Relaxed point defects in Pb2Ti3O8 (C2/m)

Each is one defect in a periodic cell, named by the atoms that it adds and removes. Nearby atoms may have rearranged, and its site needn't be the most stable one. Unless it was free, the lattice is the bulk crystal's, which may come from another functional.

Co in place of one Ti atom (CoO40Pb10Ti14, charge +1, atomic moments summing to 1.9 μB), loosely relaxed in r2SCAN+rVV10:
65
Lattice="-7.8605 -2.9997 4.7954 2.5994 -2.9997 9.6758 -6.1068 8.9991 -0.0283" pbc="T T T"
O -1.106 1.317 0.507
O -5.788 2.99 1.865
O -5.716 5.97 2.187
Ti -6.959 7.447 2.35
Ti -6.999 4.562 2.356
O -2.09 2.962 2.532
O -8.248 6.052 2.464
O -2.069 0.009 2.871
Pb -3.967 3.017 3.986
Pb -10.157 5.999 3.962
O -6.611 4.402 4.249
O -6.495 -1.733 4.341
O -0.427 -1.37 4.291
O -6.542 1.673 4.273
Co -7.708 -2.984 4.838
Ti -1.75 0.006 4.796
Ti -7.888 3.014 4.774
O -3.068 -1.34 5.301
O -3.021 1.395 5.32
O -9.145 1.616 5.299
O -9.216 4.343 5.3
O -3.048 4.633 5.384
Pb -5.559 0.022 5.61
Pb -11.718 2.959 5.566
Pb -5.66 5.986 5.607
O -7.387 -3.006 6.684
O -7.507 3.01 6.716
O -1.396 0 6.757
O -7.524 5.994 7.016
O -7.41 0.034 7.054
Ti -2.649 -1.563 7.205
Ti -8.666 -1.431 7.209
Ti -8.698 1.463 7.193
Ti -2.59 1.549 7.249
Ti -2.673 4.435 7.244
Ti -8.821 4.549 7.188
O -3.943 -2.997 7.351
O -3.905 3.006 7.428
O -3.939 0.001 7.678
O -9.998 2.987 7.694
O -3.833 6.005 7.827
Pb -5.792 -3.036 8.819
Pb 0.383 -0.087 8.927
Pb -5.744 3.095 8.856
O -8.241 -1.669 9.092
O -2.309 -1.394 9.105
O -2.267 1.331 9.127
O -8.311 1.647 9.102
O -8.374 4.399 9.103
Ti -3.612 -0.023 9.597
Ti -9.563 2.984 9.648
O -4.888 1.356 10.131
O -4.641 4.72 10.126
O -4.897 -1.379 10.173
O -10.956 4.345 10.186
Pb -1.305 -2.973 10.431
Pb -7.321 0.007 10.461
O -9.225 3.014 11.546
O -3.129 -3.014 11.909
O -9.233 0.013 11.942
Ti -4.447 -4.455 12.038
Ti -4.363 -1.551 12.076
O -5.655 -3.008 12.303
O -5.655 0 12.543
O -10.02 1.702 13.978

Co in place of one Ti atom (CoO40Pb10Ti14, charge +3), loosely relaxed in r2SCAN+rVV10:
65
Lattice="-7.8605 -2.9997 4.7954 2.5994 -2.9997 9.6758 -6.1068 8.9991 -0.0283" pbc="T T T"
O -0.993 1.35 0.48
O -5.809 3.035 1.806
O -5.832 5.958 2.186
Ti -7.022 7.484 2.268
Ti -7.105 4.582 2.405
O -1.955 2.99 2.568
O -8.412 6.025 2.562
O -2.115 0.054 2.759
Pb -3.942 3.146 3.962
Pb -10.311 5.94 3.992
O -0.675 -1.403 4.325
O -6.622 4.401 4.266
O -6.195 -1.687 4.438
O -6.358 1.656 4.376
Ti -1.812 0.033 4.686
Ti -7.856 2.991 4.809
Co -7.539 -2.97 4.882
O -3.486 -1.322 5.18
O -9.321 4.323 5.217
O -3.428 1.299 5.276
O -9.051 1.576 5.32
O -2.859 4.663 5.432
Pb -5.403 0.06 5.599
Pb -11.769 2.837 5.592
Pb -5.775 6.028 5.609
O -1.65 -0.037 6.644
O -7.51 3.09 6.703
O -7.38 -3.049 6.808
O -7.666 6.041 6.887
O -7.238 0.022 6.981
Ti -8.595 -1.484 7.114
Ti -2.79 -1.577 7.209
Ti -8.582 1.421 7.21
Ti -2.693 1.568 7.223
Ti -8.889 4.532 7.19
Ti -2.633 4.448 7.264
O -4.053 -3.072 7.362
O -3.909 3.094 7.417
O -4.209 -0.007 7.568
O -9.934 2.95 7.761
Pb -5.779 3.145 8.842
Pb -5.801 -3.142 8.904
Pb 0.527 -0.086 8.911
O -2.501 -1.366 9.005
O -8.407 -1.657 9.13
O -2.471 1.325 9.052
O -8.125 1.664 9.101
O -8.287 4.443 9.054
Ti -3.784 0.022 9.615
Ti -9.384 2.979 9.668
O -4.555 4.713 10.107
O -4.921 -1.426 10.232
O -5.04 1.337 10.174
O -10.725 4.333 10.262
Pb -1.281 -2.846 10.361
Pb -7.328 -0.059 10.505
O -8.951 3.008 11.657
O -3 -2.947 11.915
O -9.275 -0.086 11.901
Ti -4.287 -4.447 12.072
Ti -4.278 -1.554 12.07
O -5.502 -3.031 12.379
O -5.595 -0.092 12.594
O -11.46 3.044 12.661
O -9.732 1.741 14.024

Co in place of one Ti atom (CoO40Pb10Ti14, charge -2, atomic moments summing to 2.9 μB), loosely relaxed in r2SCAN+rVV10:
65
Lattice="-7.8605 -2.9997 4.7954 2.5994 -2.9997 9.6758 -6.1068 8.9991 -0.0283" pbc="T T T"
Ti -0.043 0.045 0.038
O -1.369 1.324 0.463
O -5.736 2.967 1.896
O -5.711 5.945 2.214
Ti -6.995 4.56 2.375
Ti -6.961 7.476 2.382
O -2.265 3.123 2.591
O -8.251 5.968 2.56
O -2.126 -0.123 2.932
Pb -4.005 2.982 4.022
Pb -10.085 6.053 3.999
O -6.604 -1.626 4.279
O -0.371 -1.366 4.309
O -6.598 1.624 4.278
O -6.567 4.357 4.267
Ti -1.664 0.067 4.799
Ti -7.874 3.016 4.821
O -3.014 1.363 5.341
O -9.175 1.664 5.317
O -9.176 4.391 5.299
O -3.063 4.646 5.32
O -2.984 -1.378 5.354
Pb -5.626 0.007 5.586
Pb -11.724 3.032 5.585
Pb -5.604 5.967 5.607
O -7.379 -3.196 6.66
O -7.473 3.081 6.706
O -1.355 0.016 6.767
O -7.408 0.081 6.994
O -7.445 6.012 7.06
Ti -2.611 -1.561 7.203
Co -8.708 -1.465 7.159
Ti -8.77 1.319 7.199
Ti -2.618 1.548 7.233
Ti -8.725 4.538 7.231
Ti -2.629 4.461 7.257
O -3.877 -2.976 7.402
O -3.896 2.994 7.388
O -3.869 0.002 7.718
O -10.009 3.088 7.702
O -3.884 5.988 7.702
Pb -5.805 -2.971 8.792
Pb -5.771 2.973 8.828
Pb 0.327 0.001 8.893
O -2.173 -1.349 9.147
O -2.204 1.375 9.136
O -8.338 1.649 9.092
O -8.298 4.376 9.116
O -8.24 -1.649 9.151
Ti -3.489 -0.03 9.644
Ti -9.639 2.993 9.59
O -10.947 4.374 10.13
O -4.822 -1.355 10.157
O -4.797 1.356 10.157
O -4.849 4.623 10.159
Pb -7.363 0.022 10.404
Pb -1.206 -2.982 10.494
O -9.254 3.01 11.54
O -3.141 -3.004 11.895
O -9.221 0.001 11.858
Ti -4.409 -4.449 12.04
Ti -4.408 -1.55 12.064
O -5.675 -3.002 12.21
O -5.649 -0.016 12.542
O -10.076 1.625 13.889

Co in place of one Ti atom (CoO40Pb10Ti14, atomic moments summing to 1 μB), loosely relaxed in r2SCAN+rVV10:
65
Lattice="-7.8605 -2.9997 4.7954 2.5994 -2.9997 9.6758 -6.1068 8.9991 -0.0283" pbc="T T T"
O -1.231 1.3 0.488
O -5.734 2.986 1.89
O -5.707 5.985 2.189
Ti -6.998 4.559 2.369
Ti -6.931 7.461 2.354
O -2.13 2.967 2.516
O -8.239 6.022 2.503
O -2.106 0.001 2.896
Pb -3.996 2.978 3.998
Pb -10.11 6.018 3.974
O -6.617 -1.697 4.302
O -0.405 -1.358 4.28
O -6.551 1.642 4.284
O -6.558 4.372 4.259
Ti -1.726 -0.001 4.805
Ti -7.858 3.004 4.789
O -3.011 -1.37 5.327
O -2.996 1.382 5.339
O -9.16 1.64 5.296
O -9.157 4.375 5.3
O -3.098 4.639 5.357
Pb -11.719 3.035 5.544
Pb -5.619 -0.031 5.582
Pb -5.617 5.996 5.603
O -7.475 -3.006 6.672
O -7.493 3.004 6.721
O -1.359 0.002 6.754
O -7.458 0.016 7.021
O -7.473 5.986 7.05
Ti -2.621 -1.556 7.227
Ti -8.69 -1.461 7.181
Ti -8.753 1.446 7.19
Ti -2.607 1.55 7.24
Ti -2.676 4.451 7.249
Ti -8.747 4.551 7.201
O -3.893 -2.993 7.381
O -3.908 2.979 7.41
O -3.869 -0.012 7.708
O -10.003 2.994 7.679
O -3.887 5.995 7.759
Pb -5.757 -3.004 8.828
Pb -5.748 3.018 8.847
Pb 0.355 -0.041 8.884
O -8.26 -1.649 9.075
O -2.21 -1.38 9.131
O -2.207 1.354 9.139
O -8.362 1.613 9.094
O -8.352 4.365 9.105
Ti -3.504 -0.011 9.643
Ti -9.627 2.991 9.628
O -4.746 4.695 10.13
O -4.81 -1.379 10.172
O -4.817 1.35 10.15
O -10.959 4.347 10.155
Pb -7.366 0.008 10.437
Pb -1.268 -3.016 10.462
O -9.256 2.995 11.534
O -3.129 -3.029 11.933
O -9.231 0.026 11.92
Ti -4.432 -4.466 12.074
Ti -4.371 -1.564 12.062
O -5.66 -2.993 12.242
O -5.632 0.006 12.541
O -10.134 1.692 13.947
Co -11.36 2.999 14.436

Co in place of one Ti atom (CoO40Pb10Ti14, charge +2, atomic moments summing to 1 μB), loosely relaxed in r2SCAN+rVV10:
65
Lattice="-7.8605 -2.9997 4.7954 2.5994 -2.9997 9.6758 -6.1068 8.9991 -0.0283" pbc="T T T"
O -0.984 1.28 0.603
O -5.633 5.89 2.245
Ti -6.934 4.556 2.386
Ti -6.83 7.421 2.384
O -8.146 6.087 2.52
O -2.027 2.894 2.611
O -1.881 -0.013 2.97
Pb -10.152 6.086 3.894
Pb -3.892 2.927 3.999
O -6.504 -1.64 4.241
O -6.715 1.626 4.227
O -0.058 -1.323 4.335
O -6.654 4.345 4.258
Ti -8.032 3.036 4.734
Co -13.72 6.003 4.808
Ti -1.597 -0.05 4.911
O -2.902 -1.354 5.282
O -2.683 1.448 5.299
O -9.252 1.618 5.302
O -9.326 4.381 5.264
O -3.154 4.626 5.362
Pb -11.65 2.991 5.531
Pb -5.623 0.052 5.552
Pb -5.633 5.876 5.687
O -7.613 3.059 6.696
O -7.174 -3.011 6.817
O -1.339 -0.065 6.857
O -7.376 0.103 7.044
O -7.653 5.967 7.033
Ti -2.716 -1.554 7.25
Ti -8.577 -1.458 7.227
Ti -8.691 1.461 7.189
Ti -2.638 4.456 7.245
Ti -8.909 4.555 7.181
Ti -2.505 1.571 7.285
O -4.142 -2.958 7.412
O -3.855 2.975 7.431
O -3.913 0.023 7.637
O -10.122 2.993 7.635
O -3.846 5.981 7.867
Pb -5.934 -3.006 8.831
Pb -5.643 3.166 8.871
Pb 0.358 -0.178 8.998
O -7.83 -1.776 9.1
O -2.398 -1.441 9.138
O -2.25 1.273 9.144
O -8.42 1.702 9.069
O -8.54 4.431 9.081
Ti -9.735 2.987 9.537
Ti -3.655 0.007 9.56
O -5.083 -1.386 10.035
O -4.89 1.392 10.116
O -11.201 4.398 10.054
O -4.454 4.681 10.209
Pb -1.439 -3.028 10.439
Pb -7.255 0.099 10.436
O -9.358 3.086 11.446
O -3.287 -0.08 11.504
O -3.258 -2.998 11.825
Ti -4.518 -4.452 12.049
O -9.188 0.051 11.99
Ti -4.506 -1.554 12.078
O -5.769 -3.022 12.255
O -5.749 0.021 12.506
O -9.915 1.771 13.906

Co in place of one Ti atom (CoO40Pb10Ti14, charge -3, atomic moments summing to 2 μB), loosely relaxed in r2SCAN+rVV10:
65
Lattice="-7.8605 -2.9997 4.7954 2.5994 -2.9997 9.6758 -6.1068 8.9991 -0.0283" pbc="T T T"
Ti -0.094 0.101 0.059
O -1.458 1.329 0.392
O -5.73 2.962 1.894
O -5.701 5.937 2.204
Co -0.877 1.352 2.413
Ti -6.981 4.575 2.381
Ti -6.979 7.5 2.376
O -2.228 3.049 2.621
O -8.262 5.938 2.567
O -2.246 -0.218 2.946
Pb -3.991 2.997 4.008
Pb -10.071 6.064 4.001
O -6.628 -1.607 4.281
O -0.363 -1.348 4.295
O -6.579 1.627 4.282
O -6.558 4.357 4.272
Ti -1.65 0.101 4.752
Ti -7.868 3.009 4.834
O -3.001 1.386 5.325
O -9.149 1.652 5.338
O -9.166 4.391 5.296
O -3.08 4.659 5.315
O -2.966 -1.382 5.361
Pb -5.621 -0.001 5.581
Pb -11.735 3.054 5.571
Pb -5.6 5.988 5.596
O -7.365 -3.21 6.66
O -7.462 3.088 6.711
O -1.366 0.035 6.769
O -7.361 0.062 6.992
O -7.433 6.012 7.068
Ti -2.592 -1.555 7.19
Ti -8.73 1.23 7.203
Ti -2.601 1.548 7.223
Ti -8.73 4.532 7.24
Ti -2.646 4.477 7.276
O -3.864 -2.967 7.398
O -3.905 2.999 7.379
O -3.869 0.005 7.716
O -10.025 3.105 7.699
O -3.896 6.002 7.692
Pb -5.83 -2.968 8.786
Pb -5.759 2.97 8.823
Pb 0.323 0.051 8.872
O -2.163 -1.328 9.143
O -2.217 1.393 9.134
O -8.351 1.644 9.085
O -8.294 4.367 9.114
O -8.149 -1.657 9.226
Ti -3.487 -0.027 9.64
Ti -9.653 2.99 9.573
O -10.95 4.379 10.129
O -4.824 -1.347 10.153
O -4.79 1.36 10.159
O -4.876 4.631 10.155
Pb -7.35 0.058 10.44
Pb -1.179 -2.97 10.492
O -9.264 3.013 11.537
O -3.141 -3.004 11.898
O -9.229 0.014 11.861
Ti -4.409 -4.448 12.036
Ti -4.399 -1.545 12.063
O -5.673 -2.992 12.203
O -5.639 -0.03 12.553
O -10.104 1.635 13.891

Fe in place of one Ti atom (FeO40Pb10Ti14, charge -2, atomic moments summing to 3.9 μB), loosely relaxed in r2SCAN+rVV10:
65
Lattice="-7.8605 -2.9997 4.7954 2.5994 -2.9997 9.6758 -6.1068 8.9991 -0.0283" pbc="T T T"
Ti -0.035 0.024 0.025
O -1.326 1.339 0.496
O -5.733 2.959 1.899
O -5.712 5.943 2.211
Ti -6.994 4.574 2.371
Ti -6.968 7.484 2.377
O -8.262 5.952 2.548
O -2.271 3.141 2.588
O -2.18 -0.184 2.95
Pb -4.002 2.987 4.021
Pb -10.089 6.054 3.987
O -6.601 -1.631 4.274
O -0.369 -1.368 4.305
O -6.603 1.626 4.274
O -6.572 4.356 4.265
Ti -1.697 0.029 4.795
Ti -7.886 3.021 4.805
O -3.003 1.359 5.341
O -9.18 1.665 5.309
O -9.186 4.394 5.296
O -3.066 4.647 5.328
O -2.981 -1.39 5.365
Pb -5.614 0.011 5.58
Pb -11.719 3.024 5.589
Pb -5.601 5.977 5.6
O -7.402 -3.198 6.661
O -7.484 3.084 6.701
O -1.35 0.011 6.769
O -7.347 0.149 7.014
O -7.44 6.006 7.064
Ti -2.601 -1.566 7.224
Fe -8.738 -1.379 7.206
Ti -8.742 1.35 7.197
Ti -2.597 1.537 7.238
Ti -8.73 4.541 7.226
Ti -2.629 4.45 7.25
O -3.879 -2.972 7.405
O -3.885 2.987 7.392
O -3.858 -0.001 7.72
O -10.012 3.1 7.702
O -3.889 5.98 7.706
Pb -5.811 -2.986 8.792
Pb -5.758 2.968 8.818
Pb 0.34 -0.006 8.9
O -8.26 -1.654 9.119
O -2.192 1.366 9.136
O -8.346 1.654 9.1
O -8.298 4.375 9.116
O -2.177 -1.356 9.151
Ti -9.641 3.002 9.591
Ti -3.49 -0.028 9.654
O -4.793 1.353 10.15
O -10.954 4.372 10.132
O -4.86 4.619 10.148
O -4.822 -1.359 10.152
Pb -7.366 0.009 10.39
Pb -1.21 -2.994 10.495
O -9.257 3.015 11.537
O -3.141 -3.007 11.89
O -9.212 0.002 11.854
Ti -4.404 -4.447 12.045
Ti -4.41 -1.547 12.062
O -5.675 -3.003 12.212
O -5.653 -0.019 12.534
O -10.067 1.628 13.892

Fe in place of one Ti atom (FeO40Pb10Ti14, charge +2, atomic moments summing to 2 μB), loosely relaxed in r2SCAN+rVV10:
65
Lattice="-7.8605 -2.9997 4.7954 2.5994 -2.9997 9.6758 -6.1068 8.9991 -0.0283" pbc="T T T"
O -1.022 1.331 0.484
O -5.819 3.027 1.862
O -5.792 5.961 2.21
Ti -7.045 4.55 2.345
Ti -7.027 7.428 2.361
O -8.351 6.066 2.452
O -2.079 2.958 2.555
O -2.079 0.025 2.834
Pb -3.923 3.07 4.009
Pb -10.22 6.012 3.984
O -6.738 4.439 4.249
O -0.519 -1.411 4.295
O -6.597 1.718 4.257
O -6.351 -1.762 4.38
Ti -7.953 2.996 4.723
Ti -1.774 0.023 4.759
Fe -13.751 5.988 4.842
O -3.208 -1.323 5.242
O -3.019 1.419 5.31
O -9.204 1.611 5.304
O -9.369 4.34 5.261
O -2.929 4.629 5.425
Pb -5.514 0.081 5.61
Pb -11.708 2.901 5.63
Pb -5.715 5.965 5.591
O -7.36 -3.022 6.696
O -1.446 -0.05 6.717
O -7.569 3.052 6.667
O -7.586 5.997 6.941
O -7.413 0.048 7.064
Ti -2.708 -1.564 7.206
Ti -8.642 -1.425 7.201
Ti -8.681 1.461 7.191
Ti -8.86 4.555 7.178
Ti -2.566 1.541 7.26
Ti -2.598 4.411 7.26
O -3.992 -3.002 7.354
O -3.851 3.018 7.445
O -3.96 0.022 7.668
O -10.007 2.988 7.751
O -3.739 5.993 7.869
Pb -5.74 3.111 8.817
Pb -5.791 -3.093 8.87
Pb 0.402 -0.102 8.899
O -8.246 -1.707 9.076
O -2.357 -1.413 9.074
O -2.254 1.294 9.123
O -8.223 1.685 9.083
O -8.342 4.43 9.073
Ti -3.645 -0.008 9.579
Ti -9.477 2.997 9.655
O -4.925 1.362 10.109
O -4.605 4.711 10.117
O -4.903 -1.387 10.169
O -10.85 4.324 10.253
Pb -1.298 -2.945 10.426
Pb -7.292 -0.011 10.434
O -9.085 3.006 11.613
O -3.094 -2.973 11.932
O -9.185 -0.021 11.966
Ti -4.366 -4.445 12.083
Ti -4.365 -1.538 12.067
O -5.609 -3.035 12.32
O -5.716 -0.008 12.504
O -9.909 1.704 14.027

Fe in place of one Ti atom (FeO40Pb10Ti14, charge -1, atomic moments summing to 1 μB), loosely relaxed in r2SCAN+rVV10:
65
Lattice="-7.8605 -2.9997 4.7954 2.5994 -2.9997 9.6758 -6.1068 8.9991 -0.0283" pbc="T T T"
O -1.278 1.346 0.504
O -5.724 2.982 1.891
O -5.715 5.992 2.199
Ti -6.941 7.467 2.311
Ti -7.017 4.563 2.376
O -8.25 6.003 2.517
O -2.135 2.998 2.559
O -2.118 0.006 2.888
Pb -3.992 2.999 4.009
Pb -10.133 6.01 3.98
O -6.567 -1.662 4.288
O -0.449 -1.365 4.289
O -6.559 1.653 4.279
O -6.568 4.378 4.267
Ti -1.72 0.004 4.79
Ti -7.875 3.01 4.794
O -3.05 -1.36 5.336
O -3.037 1.372 5.336
O -9.154 1.642 5.312
O -9.175 4.368 5.31
O -3.067 4.64 5.346
Pb -5.616 -0.011 5.577
Pb -11.725 3.022 5.556
Pb -5.621 6.005 5.587
O -7.492 -3 6.721
O -1.372 0.002 6.743
O -7.486 3.023 6.722
O -7.46 0.012 7.029
O -7.468 5.996 7.03
Ti -8.689 -1.472 7.138
Ti -2.636 -1.549 7.217
Ti -8.758 1.434 7.218
Ti -2.604 1.566 7.218
Ti -8.726 4.55 7.218
Ti -2.673 4.472 7.298
O -3.894 -2.996 7.406
O -3.903 2.988 7.407
O -3.878 -0.024 7.713
O -9.99 2.998 7.693
O -3.87 6 7.715
Pb -5.742 -3.006 8.849
Pb 0.363 -0.022 8.881
Pb -5.746 3.009 8.858
O -8.295 -1.64 9.09
O -2.187 -1.367 9.126
O -2.209 1.359 9.125
O -8.326 1.628 9.1
O -8.312 4.36 9.099
Ti -3.488 -0.01 9.641
Ti -9.642 2.997 9.646
O -10.914 4.365 10.148
O -4.795 4.662 10.147
O -4.796 -1.377 10.168
O -4.805 1.347 10.157
Pb -7.371 0.002 10.427
Pb -1.231 -3.009 10.456
O -9.244 2.993 11.548
O -3.113 -3.002 11.918
O -9.227 0.002 11.878
Ti -4.421 -4.467 12.125
Ti -4.345 -1.563 12.059
O -5.647 -2.992 12.238
O -5.639 0.018 12.545
O -10.084 1.654 13.932
Fe -11.365 3 14.439

Fe in place of one Ti atom (FeO40Pb10Ti14, charge +4, atomic moments summing to 2 μB), loosely relaxed in r2SCAN+rVV10:
65
Lattice="-7.8605 -2.9997 4.7954 2.5994 -2.9997 9.6758 -6.1068 8.9991 -0.0283" pbc="T T T"
O -1.643 1.4 0.557
O -5.355 2.995 2.039
O -5.69 6.16 2.191
Ti -7.014 7.432 2.328
Fe -1.176 1.499 2.355
Ti -6.887 4.532 2.445
O -2.398 3.005 2.607
O -8.194 5.885 2.61
O -2.413 0.165 2.74
O -7.953 2.964 2.94
Pb -4.201 2.995 4.046
Pb -10.028 5.882 4.018
O -0.728 -1.257 4.187
O -0.774 1.451 4.158
O -6.687 -1.658 4.3
O -6.163 1.658 4.33
O -6.062 4.244 4.298
Ti -1.977 0.052 4.755
Ti -7.69 2.889 4.916
O -3.293 4.65 5.232
O -3.377 1.413 5.279
O -9.05 1.649 5.273
O -8.759 4.411 5.298
O -3.199 -1.361 5.366
Pb -11.725 3.122 5.541
Pb -5.504 6.188 5.524
Pb -5.654 -0.138 5.752
O -1.467 0.119 6.578
O -7.791 -2.853 6.699
O -7.409 2.861 6.829
O -7.762 -0.153 6.977
O -7.376 6.034 7.051
Ti -2.57 -1.576 7.211
Ti -8.832 1.362 7.223
Ti -2.805 4.444 7.204
Ti -8.544 4.541 7.229
Ti -2.743 1.579 7.254
O -4.016 2.966 7.422
O -3.759 -3.037 7.469
O -9.939 3.066 7.667
O -4.012 6.085 7.65
O -3.766 -0.046 7.859
Pb 0.338 0.109 8.728
Pb -5.584 -2.86 8.865
Pb -5.825 2.813 8.959
O -1.882 -1.336 9.118
O -2.033 1.411 9.068
O -8.451 1.541 9.111
O -8.162 4.287 9.161
Ti 2.428 -2.937 9.558
Ti -9.662 3.007 9.562
Ti -3.195 -0.005 9.748
O -10.852 4.43 10.1
O -4.433 -1.401 10.232
O -5.154 4.714 10.153
O -4.495 1.305 10.295
Pb -1.104 -3.009 10.409
Pb -7.562 -0.101 10.377
O -9.361 2.903 11.524
O -9.384 0.055 11.758
O -2.911 -3.125 11.902
Ti -4.267 -4.458 12.043
Ti -4.187 -1.608 12.092
O -5.452 -2.936 12.247
O -10.396 1.612 13.931

Fe in place of one Ti atom (FeO40Pb10Ti14, charge +3, atomic moments summing to 2.9 μB), loosely relaxed in r2SCAN+rVV10:
65
Lattice="-7.8605 -2.9997 4.7954 2.5994 -2.9997 9.6758 -6.1068 8.9991 -0.0283" pbc="T T T"
O -1.594 1.403 0.532
O -5.603 3.032 1.948
O -5.833 6.102 2.109
Fe -1.073 1.545 2.349
Ti -7.11 7.429 2.31
Ti -7.046 4.526 2.39
O -2.212 2.995 2.543
O -8.341 5.923 2.509
O -2.443 0.152 2.716
Pb -4.09 3.036 4.035
Pb -10.116 5.888 4.035
O -0.749 1.39 4.126
O -0.753 -1.326 4.157
O -6.614 -1.629 4.324
O -6.374 1.631 4.312
O -6.477 4.385 4.275
Ti -2.001 0.013 4.803
Ti -7.692 2.958 4.852
O -9.087 1.653 5.322
O -3.182 -1.399 5.395
O -3.268 1.315 5.393
O -8.992 4.358 5.383
O -3.041 4.723 5.362
Pb -5.611 6.16 5.481
Pb -11.777 3.059 5.588
Pb -5.601 -0.065 5.731
O -1.379 0.029 6.602
O -7.766 -2.905 6.69
O -7.377 2.912 6.761
O -7.652 -0.181 6.979
O -7.367 6.009 7.008
Ti -2.541 -1.582 7.25
Ti -8.796 1.413 7.185
Ti -2.667 1.576 7.249
Ti -2.722 4.45 7.223
Ti -8.601 4.53 7.206
O -3.919 2.989 7.39
O -3.748 -3.036 7.524
O -3.901 6.103 7.649
O -3.736 -0.087 7.812
O -9.85 3.024 7.751
Pb 0.37 0.124 8.764
Pb -5.6 -2.965 8.865
Pb -5.87 2.91 8.851
O -2.094 1.37 9.116
O -8.255 1.563 9.122
O -1.892 -1.402 9.206
O -8.042 4.354 9.22
Ti 2.509 -2.89 9.581
Ti -3.375 0.019 9.738
Ti -9.496 2.959 9.693
O -10.714 4.429 10.119
O -5.273 4.826 10.132
O -4.558 -1.44 10.176
O -4.724 1.269 10.186
Pb -1.08 -2.986 10.434
Pb -7.463 -0.156 10.373
O -9.196 2.962 11.615
O -9.271 0.029 11.831
O -2.852 -3.037 11.859
Ti -4.254 -4.433 12.023
Ti -4.213 -1.556 12.073
O -5.443 -2.97 12.226
O -5.514 -0.061 12.562
O -10.372 1.614 14.006

Fe in place of one Ti atom (FeO80Pb20Ti29, atomic moments summing to 1.9 μB), relaxed in r2SCAN+rVV10:
130
Lattice="10.4599 5.9994 4.8804 -1.7537 11.9987 4.8237 2.5994 -8.9991 9.6758" pbc="T T T"
O 0.39 -0.002 1.883
O 0.408 3.012 2.234
O 3.978 2.997 2.923
Pb 2.112 -0.004 4.037
Pb 2.093 5.999 4.052
O 5.655 1.639 4.334
O 5.642 4.366 4.336
O -0.453 7.352 4.318
Fe -1.748 11.999 4.824
Ti 4.348 2.997 4.85
Ti 4.355 9 4.852
O 3.055 -1.638 5.371
O 3.044 1.634 5.372
O 3.04 4.355 5.375
O 9.196 4.675 5.388
O 9.24 7.298 5.356
O 3.046 7.641 5.372
O 3.062 10.369 5.369
Pb 0.511 2.999 5.627
Pb 0.493 9.028 5.614
Pb 6.604 5.99 5.655
O 4.72 2.999 6.779
O 4.728 8.995 6.777
O 4.743 0.007 7.096
O 4.738 5.997 7.093
O 4.752 11.997 7.099
Ti 3.479 -4.554 7.272
Ti 3.483 -1.439 7.266
Ti 3.474 1.445 7.269
Ti 9.614 4.45 7.262
Ti 3.473 4.553 7.267
Ti 3.473 7.441 7.262
Ti 9.637 7.532 7.272
Ti 9.584 10.437 7.281
Ti 3.483 10.555 7.264
Ti 3.49 13.445 7.265
O 2.199 -5.984 7.441
O 2.214 -0.001 7.437
O 8.331 3.014 7.424
O 2.21 5.998 7.438
O 8.34 8.966 7.4
O 2.224 12 7.427
O 2.221 9 7.746
O 2.233 -2.992 7.753
O 8.334 0.001 7.778
O 2.223 2.999 7.759
O 8.353 6.002 7.769
O 8.336 11.994 7.775
Pb 6.451 -3.004 8.904
Pb 6.467 3.003 8.884
Pb 0.342 6 8.88
Pb 6.476 8.985 8.87
Pb 6.463 15.029 8.914
O 3.905 -4.356 9.164
O 3.914 -1.629 9.159
O 10.002 1.368 9.18
O 3.886 1.637 9.167
O 3.892 4.365 9.167
O 10.031 4.64 9.169
O 10.037 7.355 9.163
O 3.908 7.635 9.156
O 3.908 10.356 9.155
O 9.997 10.618 9.175
Ti 2.609 -2.988 9.679
Ti 8.708 0.003 9.707
Ti 2.591 3.006 9.691
Ti 8.723 5.994 9.689
Ti 2.602 8.997 9.674
Ti 8.702 11.987 9.701
O 1.313 -1.619 10.205
O 7.401 -1.356 10.224
O 7.403 1.364 10.224
O 1.276 1.644 10.216
O 1.282 4.359 10.211
O 7.421 4.635 10.213
O 7.426 7.363 10.213
O 1.308 7.631 10.201
O 7.396 10.629 10.221
O 7.406 13.356 10.216
Pb 4.85 -6.027 10.466
Pb 4.835 0.014 10.51
Pb 10.969 2.998 10.5
Pb 4.845 5.997 10.495
Pb 4.86 12.004 10.476
O 2.974 -2.994 11.605
O 9.089 0 11.634
O 2.961 2.999 11.611
O 9.089 6.001 11.621
O 2.976 8.998 11.602
O 9.077 11.991 11.626
O 9.102 3.001 11.943
O 9.097 9.001 11.943
O 9.112 14.982 11.94
O 9.087 -3 11.953
O 2.972 0.033 11.98
O 2.981 5.986 11.955
Ti 7.821 -4.445 12.114
Ti 7.827 -1.554 12.116
Ti 1.727 -1.438 12.099
Ti 1.673 1.467 12.106
Ti 7.838 1.559 12.118
Ti 7.839 4.446 12.112
Ti 1.698 4.548 12.118
Ti 7.837 7.554 12.111
Ti 7.828 10.438 12.114
Ti 7.831 13.552 12.108
O 6.559 -2.997 12.28
O 6.573 3.003 12.286
O 6.567 8.993 12.284
O 6.583 0.004 12.603
O 6.591 6 12.601
Pb 4.706 3.009 13.725
Pb 10.819 -0.031 13.766
Pb 10.799 6.001 13.754
O 8.247 -1.37 14.011
O 8.264 1.359 14.008
O 2.076 1.702 14.024
O 2.12 4.324 13.992
O 8.271 4.645 14.005
O 8.267 7.366 14.008
O 8.255 10.637 14.009
Ti 6.963 6.003 14.529
O 5.669 4.634 15.044
O 5.657 7.361 15.046
O 11.764 1.646 15.062
Pb 9.219 2.999 15.327
Pb 9.198 9.005 15.344
O 7.333 6.002 16.457
O 10.904 5.989 17.147
O 10.924 9.001 17.498
